Relaxed crystal structures

CaSb2 (P21/m), relaxed in r2SCAN+rVV10:
{"group": "P2_1/m", "cell": {"a": 4.648, "b": 4.239, "c": 8.929, "beta": 103.88}, "sites": [["Ca", "2e", 0.0904, 0.25, 0.2121], ["Sb", "2e", 0.452, 0.25, 0.8826], ["Sb", "2e", 0.7109, 0.25, 0.4843]]}

CsCaSb (P63/mmc), relaxed in r2SCAN+rVV10:
{"group": "P6_3/mmc", "cell": {"a": 5.345, "c": 10.896}, "sites": [["Cs", "2a", 0, 0, 0], ["Ca", "2c", "1/3", "2/3", 0.25], ["Sb", "2d", "1/3", "2/3", 0.75]]}

NaCaSb (P4/nmm), relaxed in r2SCAN+rVV10:
{"group": "P4/nmm", "origin": 2, "cell": {"a": 4.582, "c": 8.258}, "sites": [["Na", "2a", 0.75, 0.25, 0], ["Sb", "2c", 0.25, 0.25, 0.2636], ["Ca", "2c", 0.25, 0.25, 0.6449]]}

LiCaSb (P4/nmm), relaxed in r2SCAN+rVV10:
{"group": "P4/nmm", "origin": 2, "cell": {"a": 4.512, "c": 7.286}, "sites": [["Li", "2a", 0.75, 0.25, 0], ["Sb", "2c", 0.25, 0.25, 0.2349], ["Ca", "2c", 0.25, 0.25, 0.6717]]}

CaZnSb2 (P4/nmm), relaxed in r2SCAN+rVV10:
{"group": "P4/nmm", "origin": 2, "cell": {"a": 4.301, "c": 10.941}, "sites": [["Zn", "2a", 0.75, 0.25, 0], ["Sb", "2c", 0.25, 0.25, 0.1565], ["Ca", "2c", 0.25, 0.25, 0.7282], ["Sb", "2b", 0.75, 0.25, 0.5]]}
